Relaxed structures from a DFT study of these cases:
- Ge in place of one Al atom in the top plane of the Al/Co-terminated CoAl(110) surface
- Ge in place of one Al atom 2.1 Å below the Al/Co-terminated CoAl(110) surface
- Ge in place of one Al atom 4.1 Å below the Al/Co-terminated CoAl(110) surface

They can include metastable forms, forms that only their symmetry keeps from distorting, and reference structures, such as a clean host or a free molecule. Many lattices were held, and may come from another functional. Learned potentials proposed many of the starting structures, and made any amorphous part.

A slab (35 Al, 36 Co and 1 Ge atoms), relaxed in rev-vdW-DF2 with the first 24 atoms held:
72
Lattice="8.509 0 0 -2.8363 8.0223 0 0 0 23.5" pbc="T T F"
Al 0 0 5.5
Co 6.145 0.669 5.5
Al 3.782 1.337 5.5
Co 1.418 2.006 5.5
Al -0.945 2.674 5.5
Co 5.2 3.343 5.5
Al 2.836 4.011 5.5
Co 0.473 4.68 5.5
Al -1.891 5.348 5.5
Co 4.255 6.017 5.5
Al 1.891 6.685 5.5
Co -0.473 7.354 5.5
Co 4.255 0 7.506
Al 1.891 0.669 7.506
Co -0.473 1.337 7.506
Al 5.673 2.006 7.506
Co 3.309 2.674 7.506
Al 0.945 3.343 7.506
Co -1.418 4.011 7.506
Al 4.727 4.68 7.506
Co 2.364 5.348 7.506
Al 0 6.017 7.506
Co -2.364 6.685 7.506
Al 3.782 7.354 7.506
Co 6.146 0.668 9.511
Al 3.782 1.337 9.504
Co 1.418 2.006 9.512
Al -0.945 2.674 9.504
Co 5.2 3.343 9.511
Al 2.836 4.013 9.505
Co 0.472 4.68 9.513
Al -1.891 5.35 9.506
Co 4.255 6.017 9.515
Al 1.892 6.684 9.506
Co -0.472 7.353 9.513
Al -2.836 8.021 9.506
Al 1.888 0.667 11.523
Co -0.471 1.336 11.505
Al 5.673 2.006 11.52
Co 3.308 2.676 11.505
Al 0.949 3.345 11.524
Co -1.417 4.014 11.504
Al 4.729 4.677 11.527
Co 2.365 5.349 11.515
Al 0 6.017 11.528
Co -2.364 6.685 11.515
Al 3.78 7.357 11.526
Co 1.418 8.02 11.504
Al 8.502 0.005 13.536
Co 6.139 0.682 13.51
Al 3.771 1.332 13.502
Co 1.418 2.006 13.512
Al -0.934 2.68 13.502
Co 5.206 3.329 13.51
Al 2.844 4.006 13.536
Co 0.477 4.682 13.514
Al 6.619 5.34 13.536
Co 4.255 6.017 13.5
Al 1.89 6.694 13.537
Co -0.477 7.352 13.513
Co 4.262 0.05 15.447
Co 7.99 1.37 15.443
Co 3.355 2.642 15.443
Co 7.083 3.962 15.447
Co 2.368 5.352 15.448
Co 6.142 6.682 15.448
Al 1.869 0.673 15.647
Al 0.967 3.339 15.647
Al 4.724 4.691 15.637
Al 0 6.017 15.649
Al 3.785 7.343 15.637
Ge 5.673 2.006 15.733

A slab (35 Al, 36 Co and 1 Ge atoms), relaxed in rev-vdW-DF2 with the first 24 atoms held:
72
Lattice="8.509 0 0 -2.8363 8.0223 0 0 0 23.5" pbc="T T F"
Al 0 0 5.5
Co 6.145 0.669 5.5
Al 3.782 1.337 5.5
Co 1.418 2.006 5.5
Al -0.945 2.674 5.5
Co 5.2 3.343 5.5
Al 2.836 4.011 5.5
Co 0.473 4.68 5.5
Al -1.891 5.348 5.5
Co 4.255 6.017 5.5
Al 1.891 6.685 5.5
Co -0.473 7.354 5.5
Co 4.255 0 7.506
Al 1.891 0.669 7.506
Co -0.473 1.337 7.506
Al 5.673 2.006 7.506
Co 3.309 2.674 7.506
Al 0.945 3.343 7.506
Co -1.418 4.011 7.506
Al 4.727 4.68 7.506
Co 2.364 5.348 7.506
Al 0 6.017 7.506
Co -2.364 6.685 7.506
Al 3.782 7.354 7.506
Al 0 0 9.507
Co 6.144 0.667 9.514
Al 3.781 1.339 9.508
Co 1.42 2.004 9.511
Al 7.561 2.672 9.503
Co 5.199 3.341 9.512
Al 2.836 4.011 9.504
Co 0.473 4.681 9.512
Al -1.888 5.35 9.503
Co 4.253 6.018 9.511
Al 1.891 6.683 9.508
Co -0.471 7.355 9.514
Co 4.254 0 11.506
Al 1.89 0.67 11.527
Co 8.034 1.335 11.512
Al 5.672 2.006 11.526
Co 3.304 2.688 11.527
Al 0.923 3.334 11.501
Co -1.418 4.011 11.51
Al 4.749 4.688 11.501
Co 2.369 5.335 11.527
Al 0.001 6.016 11.526
Co -2.361 6.687 11.512
Al 3.782 7.352 11.527
Al 0 0 13.531
Co 6.149 0.67 13.508
Al 3.791 1.309 13.531
Co 1.427 2.026 13.503
Al 7.56 2.677 13.532
Co 5.178 3.352 13.502
Ge 2.836 4.011 13.524
Co 0.494 4.67 13.502
Al -1.888 5.345 13.533
Co 4.246 5.996 13.503
Al 1.882 6.712 13.531
Co -0.476 7.352 13.508
Co 8.03 1.333 15.444
Co 3.299 2.701 15.41
Co -1.418 4.011 15.444
Co 2.373 5.321 15.41
Co -2.358 6.688 15.444
Co 4.254 0 15.455
Al 1.891 0.68 15.651
Al 5.666 2.013 15.652
Al 0.916 3.331 15.719
Al 4.756 4.691 15.72
Al 0.007 6.008 15.652
Al 3.782 7.342 15.651

A slab (35 Al, 36 Co and 1 Ge atoms), relaxed in rev-vdW-DF2 with the first 24 atoms held:
72
Lattice="8.509 0 0 -2.8363 8.0223 0 0 0 23.5" pbc="T T F"
Al 0 0 5.5
Co 6.145 0.669 5.5
Al 3.782 1.337 5.5
Co 1.418 2.006 5.5
Al -0.945 2.674 5.5
Co 5.2 3.343 5.5
Al 2.836 4.011 5.5
Co 0.473 4.68 5.5
Al -1.891 5.348 5.5
Co 4.255 6.017 5.5
Al 1.891 6.685 5.5
Co -0.473 7.354 5.5
Co 4.255 0 7.506
Al 1.891 0.669 7.506
Co -0.473 1.337 7.506
Al 5.673 2.006 7.506
Co 3.309 2.674 7.506
Al 0.945 3.343 7.506
Co -1.418 4.011 7.506
Al 4.727 4.68 7.506
Co 2.364 5.348 7.506
Al 0 6.017 7.506
Co -2.364 6.685 7.506
Al 3.782 7.354 7.506
Al 0.001 0 9.506
Co 6.147 0.671 9.516
Al 3.781 1.336 9.506
Co 1.418 2.005 9.509
Al -0.945 2.675 9.506
Co 5.198 3.34 9.516
Al 2.835 4.011 9.506
Co 0.468 4.694 9.533
Al 6.597 5.34 9.483
Co 4.254 6.017 9.517
Al 1.912 6.693 9.483
Co -0.468 7.339 9.533
Al 1.88 0.696 11.525
Co 8.031 1.336 11.51
Al 5.673 2.005 11.527
Co 3.314 2.675 11.51
Al 0.956 3.314 11.525
Co -1.406 4.031 11.508
Al 4.724 4.681 11.527
Co 2.341 5.356 11.509
Ge 0 6.016 11.526
Co -2.342 6.677 11.509
Al 3.785 7.352 11.528
Co 1.405 8.002 11.508
Co 6.147 0.671 13.506
Al 3.781 1.333 13.532
Co 1.418 2.005 13.513
Al -0.946 2.677 13.532
Co 5.197 3.338 13.505
Al 2.834 4.012 13.532
Co 0.466 4.696 13.479
Co 4.254 6.016 13.506
Co -0.467 7.336 13.479
Al -2.835 8.02 13.532
Al 6.592 5.337 13.558
Al 1.915 6.694 13.558
Co 8.036 1.336 15.445
Co 3.307 2.673 15.445
Co 4.25 0.002 15.451
Co -1.417 4.006 15.451
Co 2.362 5.342 15.45
Co -2.365 6.689 15.45
Al 1.89 0.665 15.654
Al 5.671 2.004 15.655
Al 0.943 3.343 15.653
Al 4.725 4.678 15.662
Al -0.002 6.015 15.654
Al 3.781 7.353 15.662
